Relaxed structures from a DFT study of Cu on Si's site at the Si core of the basal 30° Shockley partial in SiC (P63mc)

They can include metastable forms and reference structures, such as a clean host or a free molecule. Learned potentials proposed many of the starting structures, and made any amorphous part.

The defect in the perfect supercell (C448CuSi447, charge +1, net moment 2 μB), relaxed in r2SCAN:
896
Lattice="18.6574 -20.1532 -1.5388 18.6574 20.1532 1.5388 0 0 12.3107" pbc="T T T"
Cu 18.668 -20.129 -1.534
Si 17.764 -17.622 0.017
C 17.766 -15.725 0.007
Si 15.988 -15.108 0.002
Si 21.327 -15.109 0.004
C 15.991 -13.223 0
C 21.323 -13.223 0.001
Si 14.213 -12.593 0
Si 19.546 -12.592 0
Si 24.877 -12.594 0.001
C 14.214 -10.7 0
C 19.546 -10.699 0
C 24.877 -10.701 0
Si 10.661 -10.077 0
Si 15.991 -10.075 0
Si 21.323 -10.075 0
Si 26.654 -10.077 0
C 10.661 -8.189 0
C 15.992 -8.188 0
C 21.323 -8.188 0
C 26.654 -8.189 0
Si 7.108 -7.56 0
Si 12.438 -7.557 0
Si 17.769 -7.556 0
Si 23.1 -7.557 0
Si 28.43 -7.559 0
C 7.107 -5.664 0
C 12.437 -5.663 0
C 17.768 -5.662 0
C 23.1 -5.663 0
C 28.431 -5.664 0
Si 5.331 -5.043 0
Si 10.661 -5.04 0
Si 15.992 -5.039 0
Si 21.323 -5.039 0
Si 26.653 -5.04 -0.001
Si 31.984 -5.044 -0.001
C 5.33 -3.152 0.001
C 10.66 -3.151 0.001
C 15.992 -3.151 0
C 21.323 -3.151 0
C 26.654 -3.151 -0.001
C 31.986 -3.153 -0.001
Si 3.554 -2.524 0.001
Si 8.885 -2.52 0.001
Si 14.215 -2.52 0
Si 19.546 -2.52 0
Si 24.877 -2.52 0
Si 30.207 -2.522 -0.001
C 35.449 -0.665 -0.007
C 3.556 -0.627 0.003
C 8.884 -0.625 0.001
C 14.215 -0.625 0
C 19.546 -0.625 0
C 24.878 -0.625 0
C 30.211 -0.626 -0.001
Si 5.337 0 0.002
Si 10.663 -0.001 0.001
Si 15.992 -0.002 0
Si 21.323 -0.002 0
Si 26.654 -0.001 0
C 18.657 -18.26 1.545
Si 20.436 -17.629 1.543
C 15.102 -15.737 1.54
C 20.434 -15.737 1.54
Si 18.659 -15.107 1.544
C 13.326 -13.226 1.539
C 18.658 -13.222 1.54
C 23.988 -13.226 1.54
Si 16.88 -12.592 1.539
Si 22.213 -12.592 1.54
C 11.549 -10.701 1.539
C 16.88 -10.699 1.539
C 22.211 -10.7 1.539
Si 13.326 -10.076 1.539
Si 18.657 -10.075 1.539
Si 23.989 -10.076 1.539
C 7.996 -8.19 1.539
C 13.326 -8.188 1.539
C 18.657 -8.187 1.539
C 23.988 -8.188 1.539
C 29.319 -8.19 1.539
Si 9.773 -7.559 1.539
Si 15.103 -7.557 1.539
Si 20.434 -7.556 1.539
Si 25.765 -7.558 1.539
C 9.772 -5.664 1.539
C 15.103 -5.663 1.539
C 20.434 -5.662 1.539
C 25.765 -5.663 1.538
C 31.096 -5.665 1.538
Si 7.996 -5.041 1.539
Si 13.326 -5.039 1.539
Si 18.657 -5.038 1.539
Si 23.988 -5.039 1.538
Si 29.318 -5.042 1.538
C 7.995 -3.151 1.539
C 13.326 -3.151 1.539
C 18.657 -3.151 1.539
C 23.989 -3.151 1.538
C 29.32 -3.152 1.538
Si 6.22 -2.521 1.54
Si 11.55 -2.52 1.539
Si 16.88 -2.52 1.539
Si 22.211 -2.52 1.538
Si 27.542 -2.521 1.538
Si 32.873 -2.525 1.537
C 6.22 -0.625 1.54
C 11.549 -0.625 1.54
C 16.881 -0.625 1.539
C 22.212 -0.625 1.539
C 27.544 -0.626 1.538
C 32.876 -0.628 1.537
Si 2.679 0.01 1.537
Si 7.999 -0.001 1.54
Si 13.327 -0.002 1.539
Si 18.658 -0.002 1.539
Si 23.988 -0.001 1.538
Si 29.32 0 1.538
C 2.668 1.893 1.542
C 7.996 1.887 1.54
C 13.326 1.887 1.539
C 18.658 1.886 1.539
C 23.989 1.887 1.538
C 29.32 1.887 1.538
C 34.65 1.894 1.541
Si 4.449 2.525 1.542
Si 9.775 2.519 1.54
Si 15.104 2.518 1.539
Si 20.434 2.517 1.539
Si 25.765 2.518 1.538
Si 31.094 2.521 1.538
C 4.444 4.416 1.54
C 9.773 4.413 1.539
C 15.103 4.412 1.539
C 20.434 4.412 1.539
C 25.765 4.413 1.538
C 31.096 4.414 1.539
Si 7.997 5.039 1.54
Si 13.327 5.036 1.539
Si 18.657 5.035 1.539
Si 23.988 5.036 1.538
Si 29.318 5.038 1.538
C 7.996 6.926 1.539
C 13.326 6.924 1.539
C 18.657 6.923 1.539
C 23.988 6.925 1.539
C 29.319 6.926 1.539
Si 11.55 7.556 1.539
Si 16.88 7.553 1.539
Si 22.211 7.554 1.539
Si 27.541 7.557 1.539
C 16.88 9.449 1.539
C 22.211 9.449 1.539
C 11.549 9.45 1.539
C 27.542 9.451 1.539
Si 13.326 10.072 1.539
Si 18.657 10.069 1.539
Si 23.988 10.072 1.539
C 13.326 11.962 1.538
C 18.657 11.959 1.539
C 23.988 11.962 1.539
Si 15.103 12.589 1.539
Si 20.435 12.587 1.539
C 15.104 14.485 1.538
C 20.435 14.483 1.539
Si 18.658 15.098 1.539
C 18.66 16.997 1.54
Si 16.874 17.611 1.535
Si 18.649 -20.143 1.554
C 0.933 -0.665 1.634
Si 34.66 0.014 1.557
Si 17.767 -17.627 3.083
C 17.768 -15.736 3.08
Si 15.991 -15.11 3.079
Si 21.324 -15.112 3.08
C 15.992 -13.225 3.078
C 21.323 -13.225 3.078
Si 14.214 -12.593 3.078
Si 19.547 -12.591 3.079
Si 24.878 -12.594 3.078
C 14.215 -10.7 3.078
C 19.546 -10.699 3.078
C 24.877 -10.701 3.078
Si 10.661 -10.077 3.078
Si 15.992 -10.075 3.078
Si 21.323 -10.075 3.078
Si 26.654 -10.077 3.078
C 10.661 -8.189 3.078
C 15.992 -8.188 3.078
C 21.323 -8.188 3.078
C 26.654 -8.189 3.078
Si 7.108 -7.56 3.078
Si 12.438 -7.557 3.078
Si 17.769 -7.556 3.078
Si 23.1 -7.557 3.078
Si 28.43 -7.559 3.077
C 7.107 -5.664 3.078
C 12.437 -5.663 3.078
C 17.768 -5.662 3.078
C 23.1 -5.663 3.077
C 28.431 -5.664 3.077
Si 5.331 -5.043 3.078
Si 10.661 -5.04 3.078
Si 15.992 -5.039 3.078
Si 21.323 -5.039 3.077
Si 26.653 -5.04 3.077
Si 31.983 -5.044 3.077
C 5.33 -3.152 3.078
C 10.66 -3.151 3.078
C 15.992 -3.151 3.078
C 21.323 -3.15 3.077
C 26.654 -3.151 3.077
C 31.985 -3.152 3.077
Si 3.554 -2.523 3.079
Si 8.885 -2.52 3.079
Si 14.215 -2.52 3.078
Si 19.546 -2.52 3.078
Si 24.877 -2.52 3.077
Si 30.207 -2.522 3.076
C 3.558 -0.627 3.083
C 8.884 -0.625 3.079
C 14.215 -0.625 3.078
C 19.546 -0.625 3.078
C 24.878 -0.625 3.077
C 30.211 -0.626 3.075
C 35.538 -0.628 3.084
Si 5.338 0.002 3.079
Si 10.662 -0.001 3.079
Si 15.992 -0.002 3.078
Si 21.323 -0.002 3.078
Si 26.654 -0.001 3.077
Si 31.985 0.003 3.083
C 5.332 1.888 3.08
C 10.661 1.887 3.078
C 15.992 1.887 3.078
C 21.323 1.887 3.078
C 26.654 1.887 3.077
C 31.985 1.888 3.078
Si 7.111 2.521 3.079
Si 12.439 2.518 3.078
Si 17.769 2.517 3.078
Si 23.1 2.518 3.077
Si 28.429 2.519 3.077
Si 33.757 2.525 3.082
C 7.108 4.414 3.079
C 12.438 4.412 3.078
C 17.769 4.412 3.078
C 23.1 4.412 3.077
C 28.431 4.413 3.077
Si 5.333 5.04 3.08
Si 10.662 5.037 3.078
Si 15.992 5.035 3.078
Si 21.323 5.035 3.077
Si 26.653 5.037 3.077
Si 31.982 5.041 3.078
C 10.661 6.925 3.078
C 15.992 6.924 3.078
C 21.323 6.924 3.078
C 26.653 6.925 3.078
Si 8.885 7.557 3.078
Si 14.215 7.554 3.078
Si 19.546 7.553 3.078
Si 24.876 7.555 3.078
Si 30.206 7.558 3.078
C 14.215 9.449 3.078
C 19.546 9.448 3.078
C 8.884 9.451 3.078
C 24.877 9.45 3.078
Si 10.661 10.074 3.078
Si 15.992 10.07 3.078
Si 21.323 10.071 3.078
Si 26.653 10.074 3.078
C 15.992 11.96 3.078
C 21.323 11.961 3.078
Si 12.438 12.592 3.077
Si 17.769 12.586 3.078
Si 23.101 12.59 3.078
C 17.769 14.483 3.078
C 23.101 14.486 3.078
Si 15.992 15.102 3.078
Si 21.324 15.104 3.078
C 15.992 16.993 3.082
C 21.326 16.994 3.078
Si 19.547 17.618 3.087
C 18.656 -18.264 4.617
Si 20.434 -17.631 4.618
C 15.103 -15.738 4.616
C 20.434 -15.738 4.617
Si 18.658 -15.11 4.617
C 13.326 -13.226 4.616
C 18.658 -13.224 4.617
C 23.988 -13.226 4.617
Si 16.88 -12.592 4.617
Si 22.212 -12.593 4.617
C 11.549 -10.701 4.617
C 16.88 -10.699 4.617
C 22.211 -10.7 4.617
Si 13.326 -10.076 4.617
Si 18.657 -10.074 4.617
Si 23.989 -10.076 4.617
C 7.996 -8.19 4.617
C 13.326 -8.188 4.617
C 18.657 -8.187 4.617
C 23.988 -8.188 4.616
C 29.319 -8.19 4.616
Si 9.773 -7.558 4.617
Si 15.103 -7.557 4.617
Si 20.434 -7.556 4.617
Si 25.765 -7.558 4.616
C 9.772 -5.663 4.617
C 15.103 -5.663 4.617
C 20.434 -5.662 4.616
C 25.765 -5.663 4.616
C 31.096 -5.665 4.616
Si 7.996 -5.041 4.617
Si 13.326 -5.039 4.617
Si 18.657 -5.038 4.616
Si 23.988 -5.039 4.616
Si 29.318 -5.041 4.616
C 7.995 -3.151 4.617
C 13.326 -3.151 4.617
C 18.657 -3.151 4.617
C 23.989 -3.151 4.616
C 29.32 -3.151 4.615
Si 6.219 -2.521 4.618
Si 11.55 -2.52 4.617
Si 16.881 -2.52 4.617
Si 22.211 -2.52 4.616
Si 27.542 -2.521 4.615
Si 32.871 -2.522 4.616
C 0.888 -0.627 4.627
C 6.218 -0.626 4.619
C 11.549 -0.625 4.617
C 16.881 -0.625 4.617
C 22.212 -0.625 4.616
C 27.544 -0.626 4.615
C 32.872 -0.626 4.617
Si 2.665 0.001 4.62
Si 7.998 0 4.618
Si 13.327 -0.002 4.617
Si 18.658 -0.002 4.617
Si 23.988 -0.001 4.616
Si 29.319 0 4.617
Si 34.645 0.001 4.621
C 2.665 1.888 4.618
C 7.996 1.887 4.618
C 13.326 1.887 4.617
C 18.658 1.886 4.617
C 23.989 1.887 4.616
C 29.319 1.887 4.616
C 34.649 1.889 4.617
Si 4.444 2.521 4.619
Si 9.774 2.519 4.617
Si 15.104 2.518 4.617
Si 20.434 2.517 4.616
Si 25.764 2.518 4.616
Si 31.093 2.521 4.617
C 4.442 4.414 4.617
C 9.773 4.413 4.617
C 15.103 4.412 4.617
C 20.434 4.412 4.616
C 25.765 4.413 4.616
C 31.095 4.414 4.616
Si 7.997 5.038 4.617
Si 13.327 5.036 4.617
Si 18.657 5.035 4.616
Si 23.988 5.036 4.616
Si 29.317 5.038 4.616
C 7.996 6.926 4.617
C 13.326 6.924 4.617
C 18.657 6.923 4.617
C 23.988 6.925 4.616
C 29.318 6.926 4.617
Si 11.55 7.556 4.617
Si 16.881 7.553 4.617
Si 22.211 7.554 4.616
Si 27.541 7.557 4.616
C 16.88 9.449 4.617
C 22.211 9.449 4.617
C 11.55 9.45 4.617
C 27.542 9.451 4.617
Si 13.326 10.072 4.617
Si 18.658 10.07 4.617
Si 23.988 10.073 4.617
C 13.326 11.962 4.616
C 18.657 11.96 4.617
C 23.988 11.962 4.617
Si 15.103 12.589 4.617
Si 20.435 12.589 4.617
C 15.103 14.486 4.617
C 20.434 14.486 4.617
Si 18.656 15.102 4.619
C 18.653 16.992 4.621
Si 16.88 17.627 4.619
Si 17.766 -17.627 6.152
C 17.768 -15.736 6.154
Si 15.991 -15.111 6.154
Si 21.324 -15.112 6.155
C 15.992 -13.225 6.155
C 21.323 -13.225 6.156
Si 14.214 -12.593 6.155
Si 19.547 -12.591 6.155
Si 24.878 -12.594 6.155
C 14.215 -10.7 6.155
C 19.546 -10.699 6.155
C 24.877 -10.701 6.155
Si 10.661 -10.077 6.155
Si 15.992 -10.075 6.155
Si 21.323 -10.075 6.155
Si 26.654 -10.077 6.155
C 10.661 -8.189 6.156
C 15.992 -8.188 6.155
C 21.323 -8.188 6.155
C 26.654 -8.189 6.155
Si 7.108 -7.56 6.156
Si 12.438 -7.557 6.156
Si 17.769 -7.556 6.155
Si 23.1 -7.557 6.155
Si 28.43 -7.559 6.155
C 7.107 -5.664 6.156
C 12.437 -5.663 6.156
C 17.768 -5.662 6.155
C 23.1 -5.663 6.155
C 28.431 -5.664 6.155
Si 5.331 -5.042 6.156
Si 10.661 -5.04 6.156
Si 15.992 -5.039 6.155
Si 21.323 -5.039 6.155
Si 26.653 -5.04 6.155
Si 31.983 -5.043 6.154
C 5.329 -3.152 6.156
C 10.66 -3.151 6.156
C 15.992 -3.151 6.156
C 21.323 -3.151 6.155
C 26.654 -3.151 6.155
C 31.984 -3.153 6.154
Si 3.554 -2.522 6.156
Si 8.884 -2.521 6.156
Si 14.215 -2.52 6.156
Si 19.546 -2.52 6.155
Si 24.877 -2.52 6.155
Si 30.206 -2.521 6.154
C 3.553 -0.626 6.158
C 8.882 -0.626 6.157
C 14.215 -0.625 6.156
C 19.546 -0.625 6.155
C 24.878 -0.626 6.155
C 30.207 -0.626 6.154
C 35.535 -0.626 6.154
Si 5.331 0 6.157
Si 10.662 -0.001 6.157
Si 15.992 -0.002 6.156
Si 21.323 -0.002 6.155
Si 26.654 -0.001 6.155
Si 31.981 0 6.154
Si 37.307 0.003 6.156
C 5.33 1.888 6.157
C 10.661 1.887 6.156
C 15.992 1.887 6.155
C 21.323 1.887 6.155
C 26.654 1.887 6.155
C 31.984 1.888 6.154
Si 7.109 2.52 6.156
Si 12.439 2.518 6.156
Si 17.769 2.517 6.155
Si 23.1 2.518 6.155
Si 28.429 2.519 6.155
Si 33.758 2.523 6.155
C 7.107 4.413 6.156
C 12.438 4.412 6.156
C 17.769 4.412 6.155
C 23.1 4.412 6.155
C 28.43 4.413 6.155
Si 5.332 5.039 6.156
Si 10.662 5.037 6.156
Si 15.992 5.035 6.155
Si 21.323 5.035 6.155
Si 26.653 5.037 6.155
Si 31.982 5.04 6.155
C 10.661 6.925 6.156
C 15.992 6.924 6.155
C 21.323 6.924 6.155
C 26.653 6.925 6.155
Si 8.885 7.557 6.156
Si 14.215 7.554 6.155
Si 19.546 7.553 6.155
Si 24.876 7.556 6.155
Si 30.206 7.558 6.155
C 14.215 9.449 6.155
C 19.546 9.449 6.155
C 8.884 9.451 6.155
C 24.877 9.45 6.155
Si 10.661 10.074 6.155
Si 15.992 10.071 6.155
Si 21.323 10.071 6.156
Si 26.653 10.075 6.156
C 15.992 11.96 6.155
C 21.323 11.961 6.156
Si 12.438 12.592 6.155
Si 17.768 12.588 6.156
Si 23.1 12.592 6.156
C 17.767 14.484 6.157
C 23.099 14.488 6.156
Si 15.991 15.108 6.155
Si 21.323 15.109 6.156
C 15.991 16.999 6.155
C 21.321 17.001 6.156
Si 19.545 17.629 6.157
Si 18.644 -20.143 7.681
C 18.656 -18.261 7.69
Si 20.434 -17.63 7.693
C 15.102 -15.737 7.693
C 20.434 -15.737 7.695
Si 18.658 -15.108 7.69
C 13.326 -13.226 7.694
C 18.658 -13.223 7.693
C 23.988 -13.226 7.694
Si 16.88 -12.592 7.694
Si 22.212 -12.593 7.693
C 11.549 -10.701 7.694
C 16.88 -10.699 7.694
C 22.211 -10.7 7.694
Si 13.326 -10.076 7.694
Si 18.657 -10.075 7.694
Si 23.989 -10.076 7.694
C 7.996 -8.19 7.694
C 13.326 -8.188 7.694
C 18.657 -8.188 7.694
C 23.988 -8.188 7.694
C 29.319 -8.19 7.694
Si 9.773 -7.558 7.694
Si 15.103 -7.557 7.694
Si 20.434 -7.556 7.694
Si 25.765 -7.558 7.694
C 9.772 -5.663 7.695
C 15.103 -5.663 7.694
C 20.434 -5.662 7.694
C 25.765 -5.663 7.694
C 31.096 -5.665 7.693
Si 7.996 -5.041 7.694
Si 13.326 -5.039 7.694
Si 18.657 -5.038 7.694
Si 23.988 -5.039 7.694
Si 29.318 -5.041 7.693
C 7.995 -3.151 7.695
C 13.326 -3.151 7.695
C 18.657 -3.151 7.694
C 23.989 -3.151 7.694
C 29.32 -3.152 7.693
Si 6.218 -2.522 7.694
Si 11.55 -2.52 7.695
Si 16.881 -2.52 7.694
Si 22.211 -2.52 7.694
Si 27.541 -2.521 7.694
Si 32.87 -2.523 7.692
C 0.887 -0.628 7.686
C 6.216 -0.626 7.696
C 11.549 -0.625 7.695
C 16.881 -0.625 7.694
C 22.212 -0.625 7.694
C 27.543 -0.626 7.694
C 32.871 -0.626 7.691
Si 2.663 0.001 7.695
Si 7.997 0 7.697
Si 13.327 -0.002 7.695
Si 18.658 -0.002 7.694
Si 23.989 -0.001 7.694
Si 29.318 0 7.693
Si 34.644 0.001 7.687
C 2.664 1.888 7.696
C 7.995 1.887 7.695
C 13.326 1.887 7.695
C 18.658 1.886 7.694
C 23.989 1.887 7.694
C 29.319 1.887 7.694
C 34.648 1.889 7.693
Si 4.443 2.521 7.695
Si 9.774 2.519 7.695
Si 15.104 2.518 7.695
Si 20.434 2.517 7.694
Si 25.765 2.518 7.694
Si 31.093 2.521 7.693
C 4.442 4.414 7.695
C 9.773 4.413 7.695
C 15.103 4.412 7.694
C 20.434 4.412 7.694
C 25.765 4.412 7.694
C 31.095 4.414 7.694
Si 7.997 5.038 7.694
Si 13.327 5.036 7.694
Si 18.657 5.035 7.694
Si 23.988 5.036 7.694
Si 29.317 5.039 7.694
C 7.996 6.926 7.694
C 13.326 6.924 7.694
C 18.657 6.924 7.694
C 23.988 6.925 7.694
C 29.318 6.926 7.694
Si 11.55 7.556 7.694
Si 16.881 7.553 7.694
Si 22.211 7.554 7.694
Si 27.541 7.557 7.694
C 16.881 9.449 7.694
C 22.211 9.449 7.694
C 11.55 9.45 7.694
C 27.542 9.451 7.694
Si 13.326 10.072 7.694
Si 18.658 10.07 7.694
Si 23.988 10.073 7.694
C 13.326 11.962 7.694
C 18.658 11.96 7.694
C 23.988 11.963 7.694
Si 15.103 12.59 7.694
Si 20.434 12.59 7.694
C 15.102 14.486 7.693
C 20.433 14.487 7.694
Si 18.656 15.107 7.694
C 18.655 16.999 7.694
Si 16.879 17.63 7.693
Si 17.763 -17.623 9.219
C 17.766 -15.725 9.227
Si 15.988 -15.108 9.231
Si 21.326 -15.109 9.23
C 15.991 -13.223 9.233
C 21.323 -13.224 9.233
Si 14.213 -12.593 9.233
Si 19.546 -12.592 9.233
Si 24.877 -12.594 9.233
C 14.214 -10.7 9.233
C 19.546 -10.699 9.233
C 24.877 -10.701 9.233
Si 10.661 -10.077 9.233
Si 15.991 -10.075 9.233
Si 21.323 -10.075 9.233
Si 26.654 -10.077 9.233
C 10.661 -8.189 9.233
C 15.992 -8.188 9.233
C 21.323 -8.188 9.233
C 26.654 -8.189 9.233
Si 7.108 -7.56 9.233
Si 12.438 -7.557 9.233
Si 17.769 -7.556 9.233
Si 23.1 -7.557 9.233
Si 28.43 -7.559 9.233
C 7.107 -5.664 9.233
C 12.437 -5.663 9.233
C 17.768 -5.662 9.233
C 23.1 -5.663 9.233
C 28.431 -5.664 9.233
Si 5.33 -5.043 9.233
Si 10.661 -5.04 9.233
Si 15.992 -5.039 9.233
Si 21.323 -5.039 9.233
Si 26.653 -5.04 9.232
Si 31.983 -5.044 9.232
C 5.329 -3.152 9.234
C 10.66 -3.151 9.234
C 15.992 -3.151 9.233
C 21.323 -3.151 9.233
C 26.654 -3.151 9.233
C 31.984 -3.153 9.231
Si 3.552 -2.524 9.233
Si 8.884 -2.52 9.233
Si 14.215 -2.52 9.233
Si 19.546 -2.52 9.233
Si 24.877 -2.52 9.233
Si 30.206 -2.522 9.232
C 3.552 -0.628 9.233
C 8.884 -0.625 9.234
C 14.215 -0.625 9.233
C 19.546 -0.625 9.233
C 24.878 -0.626 9.233
C 30.209 -0.626 9.233
C 35.534 -0.63 9.223
Si 5.336 0.002 9.238
Si 10.662 -0.001 9.234
Si 15.992 -0.002 9.233
Si 21.323 -0.002 9.233
Si 26.654 -0.001 9.233
Si 31.983 0.002 9.225
C 5.331 1.888 9.234
C 10.661 1.887 9.234
C 15.992 1.887 9.233
C 21.323 1.887 9.233
C 26.654 1.887 9.233
C 31.984 1.888 9.231
Si 7.111 2.521 9.234
Si 12.439 2.518 9.234
Si 17.769 2.517 9.233
Si 23.1 2.518 9.233
Si 28.429 2.519 9.233
Si 33.757 2.525 9.228
C 7.108 4.414 9.233
C 12.438 4.412 9.233
C 17.769 4.412 9.233
C 23.1 4.412 9.233
C 28.431 4.413 9.233
Si 5.333 5.04 9.232
Si 10.662 5.037 9.233
Si 15.992 5.035 9.233
Si 21.323 5.035 9.233
Si 26.653 5.037 9.233
Si 31.982 5.041 9.232
C 10.661 6.925 9.233
C 15.992 6.924 9.233
C 21.323 6.924 9.233
C 26.654 6.925 9.233
Si 8.885 7.557 9.233
Si 14.215 7.554 9.233
Si 19.546 7.553 9.233
Si 24.876 7.555 9.233
Si 30.206 7.558 9.233
C 14.215 9.449 9.233
C 19.546 9.449 9.233
C 8.884 9.451 9.233
C 24.877 9.45 9.233
Si 10.661 10.074 9.233
Si 15.992 10.071 9.233
Si 21.323 10.071 9.233
Si 26.653 10.074 9.233
C 15.992 11.96 9.232
C 21.323 11.961 9.233
Si 12.438 12.592 9.233
Si 17.768 12.588 9.232
Si 23.1 12.592 9.233
C 17.767 14.484 9.231
C 23.099 14.488 9.233
Si 15.991 15.108 9.231
Si 21.322 15.109 9.233
C 15.99 16.998 9.23
C 21.321 17 9.233
Si 19.544 17.628 9.231
C 0.923 -0.666 10.681
C 18.655 -18.143 10.773
Si 20.453 -17.623 10.775
C 15.104 -15.737 10.772
C 20.44 -15.726 10.773
Si 18.657 -15.112 10.772
C 13.326 -13.226 10.772
C 18.657 -13.224 10.772
C 23.988 -13.226 10.772
Si 16.88 -12.592 10.772
Si 22.212 -12.593 10.772
C 11.549 -10.701 10.772
C 16.88 -10.699 10.772
C 22.211 -10.7 10.772
Si 13.326 -10.076 10.772
Si 18.657 -10.075 10.772
Si 23.989 -10.076 10.772
C 7.996 -8.19 10.772
C 13.326 -8.188 10.772
C 18.657 -8.188 10.772
C 23.988 -8.188 10.772
C 29.319 -8.19 10.772
Si 9.773 -7.559 10.772
Si 15.103 -7.557 10.772
Si 20.434 -7.556 10.772
Si 25.765 -7.558 10.772
C 9.772 -5.664 10.772
C 15.103 -5.663 10.772
C 20.434 -5.662 10.772
C 25.765 -5.663 10.771
C 31.096 -5.665 10.771
Si 7.996 -5.041 10.772
Si 13.326 -5.039 10.772
Si 18.657 -5.039 10.772
Si 23.988 -5.039 10.771
Si 29.318 -5.041 10.771
C 7.995 -3.151 10.773
C 13.326 -3.151 10.772
C 18.657 -3.151 10.772
C 23.989 -3.151 10.771
C 29.32 -3.152 10.771
Si 6.219 -2.521 10.772
Si 11.55 -2.52 10.772
Si 16.881 -2.52 10.772
Si 22.211 -2.52 10.771
Si 27.542 -2.521 10.771
Si 32.872 -2.526 10.77
C 6.22 -0.625 10.773
C 11.549 -0.625 10.773
C 16.881 -0.625 10.772
C 22.212 -0.625 10.772
C 27.544 -0.626 10.772
C 32.871 -0.628 10.769
Si 2.675 0.012 10.785
Si 7.999 -0.001 10.773
Si 13.327 -0.002 10.772
Si 18.658 -0.002 10.772
Si 23.988 -0.001 10.772
Si 29.319 0 10.771
Si 34.654 0.013 10.751
C 2.667 1.893 10.773
C 7.996 1.887 10.773
C 13.326 1.887 10.772
C 18.658 1.886 10.772
C 23.989 1.887 10.771
C 29.32 1.887 10.771
C 34.648 1.893 10.768
Si 4.448 2.525 10.772
Si 9.775 2.519 10.773
Si 15.104 2.518 10.772
Si 20.434 2.517 10.772
Si 25.765 2.518 10.772
Si 31.094 2.521 10.771
C 4.444 4.416 10.772
C 9.773 4.413 10.772
C 15.103 4.412 10.772
C 20.434 4.412 10.772
C 25.765 4.413 10.772
C 31.096 4.414 10.772
Si 7.997 5.039 10.772
Si 13.327 5.036 10.772
Si 18.657 5.035 10.772
Si 23.988 5.036 10.771
Si 29.318 5.038 10.772
C 7.996 6.926 10.772
C 13.326 6.924 10.772
C 18.657 6.923 10.772
C 23.988 6.925 10.772
C 29.319 6.926 10.772
Si 11.55 7.556 10.772
Si 16.88 7.553 10.772
Si 22.211 7.554 10.771
Si 27.541 7.557 10.772
C 16.88 9.449 10.772
C 22.211 9.449 10.772
C 11.549 9.45 10.772
C 27.542 9.451 10.772
Si 13.326 10.072 10.772
Si 18.657 10.07 10.771
Si 23.988 10.073 10.772
C 13.326 11.962 10.771
C 18.657 11.96 10.771
C 23.988 11.962 10.772
Si 15.103 12.589 10.771
Si 20.434 12.589 10.771
C 15.103 14.485 10.77
C 20.433 14.485 10.772
Si 18.655 15.101 10.769
C 18.652 16.99 10.766
Si 16.878 17.625 10.767
Si 31.987 0.002 12.309
C 5.33 1.888 12.312
C 10.661 1.887 12.311
C 15.992 1.887 12.311
C 21.323 1.887 12.31
C 26.654 1.887 12.31
C 31.987 1.888 12.31
Si 7.111 2.521 12.312
Si 12.439 2.518 12.311
Si 17.769 2.517 12.311
Si 23.1 2.518 12.31
Si 28.43 2.519 12.31
Si 33.76 2.523 12.31
C 7.108 4.414 12.311
C 12.438 4.412 12.311
C 17.769 4.412 12.311
C 23.1 4.412 12.31
C 28.431 4.413 12.31
Si 5.333 5.041 12.311
Si 10.662 5.037 12.311
Si 15.992 5.035 12.311
Si 21.323 5.035 12.31
Si 26.653 5.037 12.31
Si 31.982 5.04 12.31
C 10.661 6.925 12.311
C 15.992 6.924 12.311
C 21.323 6.924 12.31
C 26.654 6.925 12.311
Si 8.885 7.557 12.311
Si 14.215 7.554 12.311
Si 19.546 7.553 12.31
Si 24.876 7.555 12.31
Si 30.206 7.558 12.311
C 14.215 9.449 12.311
C 19.546 9.448 12.31
C 8.884 9.451 12.311
C 24.877 9.45 12.311
Si 10.661 10.074 12.311
Si 15.992 10.07 12.31
Si 21.323 10.071 12.31
Si 26.653 10.074 12.311
C 15.992 11.96 12.31
C 21.323 11.961 12.31
Si 12.438 12.592 12.31
Si 17.769 12.586 12.31
Si 23.1 12.59 12.311
C 17.769 14.483 12.31
C 23.1 14.486 12.311
Si 15.991 15.101 12.308
Si 21.323 15.103 12.311
C 15.991 16.991 12.304
C 21.325 16.994 12.312
Si 19.544 17.615 12.301
